Relaxed structures from a DFT study of an N dangling bond (backed by two Si) near the interface of Si2N2O on Si(001)

They can include metastable forms and reference structures, such as a clean host or a free molecule. Learned potentials proposed many of the starting structures, and made any amorphous part.

A periodic cell (H7N50O25Si161, charge -1), relaxed in HSE06:
243
Lattice="11.5491 0 0 0 11.5491 0 -0.0578 0.2343 28.0609" pbc="T T T"
O 7.348 7.481 0.088
N 11.332 0.228 0.162
N 3.51 3.336 0.375
Si 6.546 11.506 0.634
Si 9.515 3.906 0.723
Si 5.89 7.631 0.849
Si 1.382 0.347 0.882
Si 5.104 3.693 0.942
Si 1.371 7.771 0.907
Si 9.708 0.103 0.965
Si 10.484 7.805 1.01
Si 2.084 4.025 1.135
Si 1.896 9.817 2.036
Si 5.821 1.804 2.115
Si 9.634 5.864 2.09
Si 5.964 9.659 2.07
Si 5.591 5.716 2.189
Si 9.762 9.685 2.248
Si 9.536 2.058 2.252
Si 1.677 2.092 2.41
Si 1.928 5.983 2.365
Si 7.649 5.816 3.448
Si 3.903 9.763 3.366
Si 3.812 1.915 3.483
Si 7.633 1.99 3.593
Si 11.483 5.778 3.603
Si 7.782 9.624 3.555
Si 0.096 9.752 3.615
Si 11.367 2.043 3.744
Si 3.831 5.934 3.692
Si 3.831 0.045 4.883
Si 3.837 3.882 4.864
Si 7.676 3.939 4.897
Si 7.685 7.711 4.905
Si 11.537 7.77 4.916
Si 3.869 7.905 4.91
Si 7.701 11.581 4.907
Si 11.517 0.077 5.014
Si 11.482 3.948 5.051
Si 5.746 3.939 6.248
Si 1.93 0.072 6.296
Si 5.76 0.062 6.253
Si 1.935 3.896 6.27
Si 9.546 3.939 6.338
Si 1.927 7.791 6.27
Si 5.771 7.807 6.296
Si 9.605 7.755 6.294
Si 9.58 11.596 6.333
Si 5.763 2.011 7.608
Si 1.942 5.83 7.609
Si 5.737 5.845 7.634
Si 1.926 1.998 7.652
Si 9.582 1.997 7.665
Si 9.588 5.845 7.688
Si 1.901 9.701 7.657
Si 5.765 9.726 7.663
Si 9.578 9.678 7.685
Si -0.017 2.002 8.996
Si 3.85 2.025 8.994
Si 7.658 2.008 9.014
Si 0.013 5.803 8.98
Si 3.825 5.821 9.013
Si 7.651 5.837 9.027
Si -0.018 9.693 9.021
Si 3.832 9.718 9.02
Si 7.66 9.723 9.055
Si 0.006 7.724 10.322
Si 3.826 7.758 10.332
Si -0.017 0.096 10.365
Si 3.838 0.128 10.367
Si 7.66 0.12 10.409
Si -0.004 3.901 10.398
Si 3.818 3.907 10.417
Si 7.662 3.904 10.413
Si 7.645 7.767 10.36
Si 9.615 7.731 11.637
Si 9.615 0.107 11.729
Si 1.914 0.165 11.724
Si 5.72 7.73 11.709
Si 1.918 7.761 11.695
Si 5.728 0.13 11.775
Si 1.895 3.9 11.816
Si 5.734 3.884 11.794
Si 9.612 3.894 11.764
Si 1.907 9.743 12.956
Si 5.695 9.679 12.99
Si 9.626 9.657 12.951
Si 5.746 5.821 13.115
Si 1.923 5.874 13.116
Si 9.574 5.861 13.059
Si 9.656 1.982 13.18
Si 1.889 1.997 13.264
Si 5.719 2.012 13.257
Si 7.667 9.546 14.208
Si 3.773 9.698 14.344
Si 0.002 9.829 14.284
Si 11.493 5.993 14.39
Si 7.732 1.94 14.53
Si 3.852 5.803 14.512
Si 7.675 5.783 14.469
Si 3.788 1.984 14.712
Si 11.515 2.039 14.694
Si 7.653 11.367 15.6
Si 3.773 7.805 15.726
Si 7.595 7.756 15.736
Si -0.027 7.999 15.669
Si 7.811 3.895 15.899
Si -0.001 4.192 15.85
Si 3.796 11.437 15.916
Si 11.438 11.493 15.949
Si 3.807 4.004 16.085
Si 9.551 8.231 16.916
Si 5.843 10.69 16.912
Si 1.846 7.864 17.087
Si 5.649 8.173 17.07
Si 5.895 3.664 17.236
Si 9.36 11.123 17.173
Si 9.725 4.43 17.309
Si 1.798 4.641 17.332
Si 1.829 11.107 17.273
O 9.285 1.006 18.002
N 1.681 6.301 18.026
N 1.895 9.442 17.975
N 9.1 9.594 18.05
N 6.092 2.191 18.255
H 10.053 3.354 18.262
O 5.321 7.245 18.42
O 1.503 3.494 18.48
Si 9.766 6.587 18.464
N 1.946 0.665 18.608
N 6.313 4.689 18.62
Si 6.157 0.498 18.745
N 8.257 7.164 19.079
Si 1.74 2.21 19.436
Si 5.501 5.965 19.43
Si 8.855 1.46 19.493
Si 6.654 3.257 19.504
Si 8.295 8.856 19.484
N 11.016 7.026 19.644
N 4.86 11.212 19.611
Si 3.318 0.335 19.731
Si 1.115 6.545 19.689
Si 1.646 9.44 19.682
N 7.504 0.484 19.876
H 7.893 6.683 19.896
O 6.816 9.401 19.921
N 3.378 2.044 19.98
N 8.257 3.023 19.956
N 4.117 5.116 20.002
O 0.067 9.628 20.017
N 2.104 7.898 20.331
O 10.151 1.175 20.418
N 2.504 10.61 20.591
Si 4.136 3.39 20.7
Si 10.84 8.382 20.723
O 5.728 3.112 20.832
N 1.344 5.304 20.784
O 6.268 6.48 20.827
Si 5.529 10.033 20.781
N 0.813 2.494 20.939
N 9.223 8.774 20.944
Si 3.004 5.463 21.239
N 4.73 8.598 21.432
Si 7.497 0.347 21.603
Si 10.845 2.07 21.586
Si 8.439 3.265 21.683
O 10.055 3.502 21.771
Si 1.343 3.897 21.806
Si 3.082 8.126 21.798
N 3.056 3.878 21.881
N 6.037 11.156 22.001
H 7.704 4.443 22.116
Si 5.9 7.455 22.108
O -0.036 8.173 22.185
Si 2.423 10.761 22.272
N 8.723 10.97 22.334
N 8.105 1.76 22.451
N 3.072 6.578 22.502
Si 8.68 9.294 22.483
O 3.639 11.678 22.649
N 7.15 8.501 22.731
O 1.081 11.409 22.842
N 2.572 9.237 22.977
Si 5.128 0.426 23.221
N 10.773 1.42 23.202
Si 9.161 0.716 23.39
N 5.235 2.063 23.411
N 0.818 4.271 23.457
N 5.38 6.4 23.469
H 6.703 8.955 23.527
Si 11.093 8.066 23.749
Si 0.837 1.086 23.876
N 2.21 2.114 23.943
O 7.951 6.071 23.856
N 9.732 9.12 23.914
Si 3.776 5.965 23.986
N 10.535 6.491 23.953
Si 3.966 2.61 24.252
N 3.505 4.318 24.43
Si 11.329 5.102 24.452
Si 1.93 3.642 24.648
Si 6.533 5.998 24.613
Si 2.191 9.352 24.632
Si 9.205 5.936 24.824
N 0.871 8.218 24.847
N 5.403 11.354 24.801
H 1.779 10.689 24.937
N 8.549 11.579 24.898
N 9.879 4.355 25.034
H 5.158 10.426 25.114
O 6.579 4.54 25.295
Si 9.22 10.046 25.275
O 0.571 0.711 25.441
N 3.194 6.787 25.404
O 6.437 7.175 25.746
O 3.449 9.294 25.731
N 0.641 5.562 25.914
Si 1.503 6.991 25.879
Si 5.431 1.009 26.006
N 4.14 2.111 25.972
O 8.112 9.21 26.131
N 6.888 1.975 26.154
O 8.902 6.687 26.237
N 9.806 1.743 26.331
N 1.651 3.263 26.329
O 10.427 10.493 26.279
Si 8.267 0.992 26.355
Si 10.985 0.48 26.53
Si 9.772 3.434 26.458
Si 6.893 3.631 26.611
Si 7.703 7.726 26.59
Si 3.545 7.944 26.639
Si 2.959 2.449 27.131
Si 0.806 4.424 27.251
N 8.39 3.883 27.388
N 1.987 7.684 27.394
O 5.466 11.7 27.428
O 5.818 4.221 27.628
N 10.807 3.968 27.712
O 4.701 8.007 27.734
H 10.018 8.163 27.66
O 2.404 1.039 27.793
N 8.154 0.293 27.998

A periodic cell (H7N50O25Si161, net moment 1 μB), relaxed in HSE06:
243
Lattice="11.5491 0 0 0 11.5491 0 -0.0578 0.2343 28.0609" pbc="T T T"
O 7.339 7.485 0.093
N 11.335 0.231 0.165
N 3.511 3.327 0.372
Si 9.508 3.916 0.729
Si 6.553 11.496 0.68
Si 1.39 0.332 0.888
Si 5.882 7.633 0.862
Si 1.361 7.76 0.907
Si 9.711 0.105 0.98
Si 5.103 3.693 0.952
Si 10.476 7.806 1.011
Si 2.086 4.02 1.145
Si 1.896 9.804 2.037
Si 5.821 1.806 2.128
Si 9.626 5.869 2.097
Si 5.965 9.649 2.097
Si 5.585 5.715 2.197
Si 9.538 2.064 2.254
Si 9.761 9.683 2.256
Si 1.678 2.082 2.411
Si 1.924 5.98 2.369
Si 3.898 9.759 3.376
Si 3.809 1.913 3.492
Si 7.644 5.815 3.455
Si 7.637 1.99 3.6
Si 11.478 5.774 3.605
Si 7.788 9.619 3.571
Si 0.096 9.748 3.618
Si 11.368 2.041 3.746
Si 3.826 5.932 3.698
Si 3.828 0.042 4.889
Si 3.835 3.88 4.87
Si 7.675 3.939 4.903
Si 7.684 7.706 4.916
Si 11.535 7.765 4.919
Si 3.866 7.901 4.918
Si 7.702 11.58 4.914
Si 11.516 0.074 5.015
Si 11.481 3.945 5.054
Si 1.927 0.07 6.3
Si 5.758 0.06 6.257
Si 1.932 3.893 6.274
Si 5.744 3.936 6.252
Si 9.545 3.936 6.341
Si 9.606 7.749 6.299
Si 1.924 7.787 6.274
Si 5.769 7.804 6.301
Si 9.581 11.593 6.337
Si 5.761 2.008 7.61
Si 1.94 5.827 7.612
Si 5.735 5.841 7.637
Si 1.923 1.996 7.654
Si 9.581 1.994 7.668
Si 9.588 5.84 7.692
Si 1.898 9.698 7.659
Si 5.762 9.724 7.665
Si 9.577 9.674 7.687
Si -0.019 1.999 8.997
Si 3.848 2.021 8.996
Si 7.656 2.005 9.015
Si 0.012 5.799 8.983
Si 3.823 5.817 9.015
Si 7.649 5.832 9.028
Si 3.829 9.715 9.021
Si 11.529 9.689 9.023
Si 7.658 9.72 9.055
Si 0.005 7.72 10.322
Si 3.824 7.754 10.332
Si -0.019 0.093 10.364
Si 3.836 0.125 10.367
Si 7.659 0.117 10.409
Si -0.006 3.897 10.398
Si 3.816 3.903 10.417
Si 7.66 3.9 10.413
Si 7.642 7.763 10.359
Si 9.612 7.726 11.634
Si 9.613 0.104 11.727
Si 1.911 0.162 11.723
Si 5.718 7.725 11.708
Si 1.916 7.756 11.694
Si 5.726 0.127 11.774
Si 1.893 3.895 11.816
Si 5.732 3.88 11.792
Si 9.61 3.891 11.762
Si 9.624 9.652 12.946
Si 1.905 9.739 12.952
Si 5.694 9.675 12.988
Si 5.743 5.816 13.113
Si 1.919 5.869 13.115
Si 9.572 5.858 13.056
Si 9.654 1.979 13.178
Si 1.886 1.993 13.261
Si 5.717 2.008 13.255
Si 7.668 9.542 14.204
Si 3.771 9.693 14.339
Si -0.002 9.823 14.278
Si 11.489 5.99 14.387
Si 7.73 1.939 14.527
Si 3.848 5.797 14.508
Si 7.673 5.779 14.464
Si 3.785 1.98 14.707
Si 11.512 2.035 14.691
Si 7.654 11.365 15.593
Si 3.771 7.799 15.72
Si 7.598 7.751 15.73
Si -0.026 7.995 15.665
Si -0.008 4.188 15.845
Si 7.812 3.893 15.897
Si 3.792 11.434 15.91
Si 11.432 11.488 15.94
Si 3.801 3.997 16.081
Si 9.552 8.224 16.912
Si 5.842 10.683 16.896
Si 1.847 7.859 17.081
Si 5.65 8.17 17.055
Si 5.892 3.659 17.225
Si 9.359 11.118 17.168
Si 9.724 4.426 17.311
Si 1.79 4.639 17.323
Si 1.821 11.097 17.258
O 9.28 0.999 18.008
N 1.683 6.298 18.028
N 1.898 9.437 17.976
N 9.099 9.589 18.049
N 6.086 2.184 18.253
H 10.043 3.352 18.271
O 5.326 7.25 18.417
O 1.48 3.494 18.478
Si 9.769 6.584 18.464
N 1.928 0.654 18.6
N 6.298 4.677 18.623
Si 6.155 0.49 18.727
N 8.262 7.158 19.092
Si 1.717 2.202 19.415
Si 5.501 5.968 19.417
Si 8.844 1.454 19.491
Si 6.637 3.247 19.503
Si 8.302 8.852 19.477
N 11.022 7.03 19.648
N 4.856 11.215 19.606
Si 3.311 0.34 19.703
Si 1.119 6.546 19.684
Si 1.652 9.443 19.679
N 7.492 0.475 19.878
H 7.908 6.679 19.913
O 6.82 9.392 19.933
N 3.36 2.052 19.951
N 8.236 3.011 19.967
N 4.105 5.131 19.995
O 0.077 9.639 20.026
N 2.106 7.903 20.339
O 10.126 1.17 20.437
Si 4.112 3.415 20.638
N 2.515 10.619 20.594
Si 10.846 8.389 20.72
O 5.693 3.097 20.829
N 1.354 5.301 20.784
O 6.261 6.471 20.823
Si 5.517 10.017 20.75
N 0.803 2.487 20.934
N 9.231 8.789 20.939
Si 3.006 5.469 21.25
N 4.732 8.592 21.427
Si 7.493 0.338 21.597
Si 10.834 2.072 21.588
Si 8.417 3.257 21.688
O 10.031 3.494 21.782
Si 1.347 3.889 21.788
Si 3.082 8.136 21.801
N 3.071 3.866 21.881
N 6.024 11.139 21.996
H 7.678 4.432 22.122
Si 5.906 7.447 22.1
O -0.033 8.184 22.188
Si 2.42 10.785 22.266
N 8.707 10.97 22.344
N 8.058 1.756 22.474
N 3.065 6.588 22.513
Si 8.683 9.289 22.479
O 3.617 0.211 22.653
N 7.171 8.463 22.739
O 1.088 11.438 22.844
N 2.603 9.271 22.985
Si 5.119 0.341 23.212
N 10.752 1.42 23.208
Si 9.138 0.716 23.401
N 5.165 2.073 23.371
N 0.793 4.261 23.425
N 5.382 6.392 23.466
H 6.808 8.765 23.641
Si 11.093 8.076 23.748
Si 0.806 1.096 23.888
O 7.945 6.052 23.87
N 9.73 9.129 23.917
N 2.177 2.15 23.971
Si 3.777 5.982 23.991
N 10.524 6.504 23.958
Si 3.844 2.625 24.307
Si 11.307 5.1 24.412
N 3.47 4.333 24.451
Si 6.526 5.982 24.617
Si 2.192 9.36 24.641
Si 1.867 3.711 24.691
Si 9.201 5.944 24.836
N 0.881 8.21 24.837
N 5.403 11.408 24.81
H 1.758 10.692 24.938
N 8.528 11.581 24.909
N 9.873 4.361 25.029
H 5.351 10.442 25.096
O 6.546 4.511 25.281
Si 9.209 10.047 25.279
O 0.561 0.711 25.446
N 3.213 6.806 25.402
O 3.438 9.312 25.749
N 0.714 5.499 25.841
O 6.435 7.156 25.752
Si 1.519 6.978 25.861
N 4.141 2.096 25.967
Si 5.427 0.996 26.089
O 8.085 9.205 26.113
N 6.87 1.971 26.151
O 8.902 6.691 26.247
N 9.8 1.749 26.333
O 10.412 10.498 26.284
Si 8.265 0.994 26.372
N 1.636 3.228 26.352
Si 10.978 0.482 26.542
Si 9.768 3.442 26.457
Si 6.885 3.636 26.619
Si 7.694 7.722 26.6
Si 3.539 7.957 26.652
Si 2.95 2.437 27.152
Si 0.808 4.417 27.261
N 8.383 3.886 27.382
N 1.977 7.661 27.387
O 5.461 11.669 27.464
O 5.804 4.22 27.626
N 10.796 4.002 27.7
O 4.697 8.023 27.74
H 10.009 8.171 27.662
O 2.424 1.013 27.793
N 8.148 0.301 28.008

A periodic cell (H7N50O25Si161, charge +1), relaxed in HSE06:
243
Lattice="11.5491 0 0 0 11.5491 0 -0.0578 0.2343 28.0609" pbc="T T T"
O 7.345 7.481 0.092
N 11.328 0.228 0.169
N 3.5 3.336 0.383
Si 6.549 11.504 0.623
Si 9.509 3.906 0.715
Si 5.888 7.63 0.843
Si 1.377 0.347 0.88
Si 5.091 3.686 0.944
Si 1.369 7.768 0.901
Si 9.708 0.104 0.961
Si 10.478 7.806 1.011
Si 2.074 4.029 1.131
Si 1.892 9.812 2.047
Si 5.81 1.798 2.137
Si 9.63 5.863 2.097
Si 5.956 9.658 2.08
Si 5.595 5.714 2.2
Si 9.533 2.064 2.26
Si 9.761 9.682 2.257
Si 1.679 2.097 2.422
Si 1.924 5.983 2.371
Si 3.899 9.764 3.369
Si 3.806 1.905 3.495
Si 7.649 5.812 3.452
Si 7.631 1.983 3.598
Si 11.478 5.78 3.605
Si 7.778 9.627 3.555
Si 0.094 9.754 3.62
Si 11.366 2.037 3.749
Si 3.831 5.929 3.692
Si 3.831 3.88 4.88
Si 7.67 3.939 4.909
Si 7.684 7.708 4.91
Si 11.533 7.768 4.925
Si 3.864 7.902 4.917
Si 3.831 11.587 4.9
Si 7.699 11.575 4.921
Si 11.517 0.075 5.028
Si 11.481 3.951 5.061
Si 1.93 0.069 6.307
Si 5.759 0.061 6.264
Si 1.931 3.889 6.283
Si 5.744 3.931 6.257
Si 9.542 3.931 6.342
Si 1.924 7.788 6.274
Si 5.769 7.805 6.295
Si 9.601 7.755 6.296
Si 9.578 11.594 6.341
Si 5.758 2.006 7.621
Si 1.936 5.831 7.619
Si 5.734 5.845 7.638
Si 1.922 1.991 7.665
Si 9.58 1.992 7.676
Si 9.585 5.845 7.69
Si 1.9 9.695 7.665
Si 5.763 9.721 7.668
Si 9.578 9.676 7.691
Si 3.85 2.02 9.005
Si 7.656 2.005 9.022
Si 11.528 1.999 9.003
Si 0.006 5.797 8.983
Si 3.825 5.815 9.017
Si 7.647 5.829 9.028
Si 3.832 9.715 9.023
Si 11.528 9.69 9.024
Si 7.659 9.72 9.057
Si 0.001 7.723 10.321
Si 3.825 7.756 10.333
Si -0.019 0.09 10.366
Si 3.835 0.118 10.371
Si 7.658 0.113 10.412
Si -0.01 3.898 10.399
Si 3.813 3.903 10.42
Si 7.657 3.903 10.417
Si 7.645 7.765 10.359
Si 9.613 7.722 11.64
Si 9.613 0.102 11.732
Si 1.911 0.164 11.724
Si 5.722 7.72 11.712
Si 1.914 7.755 11.691
Si 5.727 0.126 11.779
Si 1.889 3.898 11.815
Si 5.73 3.88 11.797
Si 9.61 3.89 11.765
Si 1.902 9.739 12.945
Si 9.621 9.651 12.949
Si 5.694 9.674 12.991
Si 5.744 5.816 13.116
Si 1.918 5.869 13.111
Si 9.567 5.855 13.059
Si 9.649 1.98 13.177
Si 1.884 1.995 13.259
Si 5.712 2.004 13.255
Si 7.671 9.533 14.22
Si 3.762 9.692 14.343
Si 0.003 9.827 14.286
Si 11.491 5.989 14.39
Si 7.727 1.937 14.532
Si 3.843 5.8 14.511
Si 7.672 5.771 14.473
Si 3.78 1.985 14.713
Si 11.512 2.041 14.694
Si 7.636 11.366 15.594
Si 7.584 7.741 15.742
Si 3.766 7.8 15.72
Si 11.508 7.994 15.664
Si -0.01 4.189 15.848
Si 7.805 3.887 15.903
Si 3.791 11.435 15.907
Si 11.427 11.498 15.937
Si 3.801 4.001 16.082
Si 9.545 8.226 16.919
Si 5.831 10.684 16.917
Si 1.838 7.859 17.094
Si 5.636 8.165 17.076
Si 5.886 3.657 17.246
Si 9.351 11.119 17.183
Si 9.72 4.426 17.315
Si 1.791 4.643 17.34
Si 1.816 11.103 17.282
O 9.274 1.002 17.998
N 1.675 6.302 18.024
N 1.881 9.438 17.969
N 9.089 9.589 18.041
N 6.089 2.187 18.253
H 10.061 3.347 18.259
O 5.311 7.238 18.417
O 1.499 3.49 18.474
Si 9.762 6.581 18.475
N 1.939 0.662 18.603
N 6.308 4.684 18.619
Si 6.152 0.497 18.753
N 8.25 7.16 19.074
Si 1.734 2.208 19.438
Si 5.495 5.959 19.435
Si 8.852 1.458 19.496
Si 6.651 3.254 19.508
Si 8.286 8.849 19.49
N 11.011 7.022 19.644
N 4.854 11.205 19.605
Si 3.313 0.332 19.734
Si 1.11 6.544 19.699
Si 1.637 9.438 19.687
N 7.5 0.48 19.875
H 7.88 6.678 19.889
O 6.807 9.399 19.909
N 3.374 2.042 19.971
N 8.255 3.022 19.953
N 4.11 5.11 20
O 0.056 9.623 20.005
N 2.099 7.897 20.33
O 10.151 1.171 20.412
N 2.495 10.609 20.589
Si 4.131 3.385 20.7
Si 10.834 8.382 20.725
O 5.723 3.104 20.831
N 1.342 5.298 20.783
O 6.267 6.477 20.824
Si 5.524 10.027 20.782
N 0.81 2.489 20.936
N 9.216 8.77 20.944
Si 3.001 5.457 21.242
N 4.726 8.591 21.427
Si 7.493 0.343 21.605
Si 10.842 2.066 21.585
Si 8.438 3.266 21.684
O 10.055 3.499 21.767
Si 1.339 3.891 21.807
Si 3.08 8.123 21.801
N 3.053 3.871 21.882
N 6.033 11.152 21.997
H 7.7 4.443 22.114
Si 5.897 7.45 22.109
O -0.039 8.178 22.184
Si 2.422 10.761 22.272
N 8.719 10.966 22.334
N 8.105 1.757 22.447
N 3.067 6.574 22.503
Si 8.675 9.29 22.487
O 3.637 11.687 22.63
N 7.144 8.501 22.729
O 1.079 11.404 22.844
N 2.577 9.239 22.979
Si 5.123 0.421 23.22
N 10.771 1.417 23.202
Si 9.161 0.713 23.386
N 5.24 2.056 23.425
N 0.814 4.266 23.456
N 5.375 6.399 23.47
H 6.692 8.96 23.519
Si 11.092 8.067 23.75
Si 0.835 1.082 23.875
N 2.209 2.11 23.945
O 7.945 6.071 23.862
N 9.728 9.117 23.918
Si 3.772 5.962 23.987
N 10.532 6.491 23.951
Si 3.963 2.609 24.251
N 3.501 4.315 24.43
Si 11.324 5.101 24.447
Si 1.927 3.639 24.644
Si 6.527 6 24.616
Si 2.192 9.354 24.633
Si 9.202 5.939 24.826
N 0.87 8.22 24.847
N 5.395 11.344 24.801
H 1.783 10.692 24.94
N 8.55 11.578 24.899
N 9.874 4.356 25.035
H 5.157 10.415 25.115
O 6.566 4.544 25.305
Si 9.218 10.043 25.277
O 0.57 0.71 25.443
N 3.19 6.782 25.408
O 3.447 9.291 25.737
O 6.43 7.178 25.751
N 0.633 5.563 25.914
Si 1.498 6.991 25.875
Si 5.427 1.008 25.995
N 4.138 2.111 25.975
O 8.109 9.214 26.141
N 6.887 1.972 26.157
O 8.9 6.689 26.241
Si 8.266 0.993 26.346
N 9.804 1.743 26.342
N 1.646 3.261 26.33
O 10.42 10.493 26.292
Si 10.982 0.479 26.525
Si 9.77 3.435 26.456
Si 6.888 3.629 26.611
Si 7.699 7.727 26.588
Si 3.543 7.94 26.638
Si 2.955 2.448 27.125
Si 0.799 4.426 27.244
N 8.387 3.882 27.39
N 1.982 7.681 27.396
O 5.463 11.706 27.43
O 5.819 4.204 27.644
N 10.804 3.966 27.717
O 4.691 8.001 27.745
H 10.009 8.165 27.664
O 2.404 1.043 27.806
N 8.154 0.295 28.007
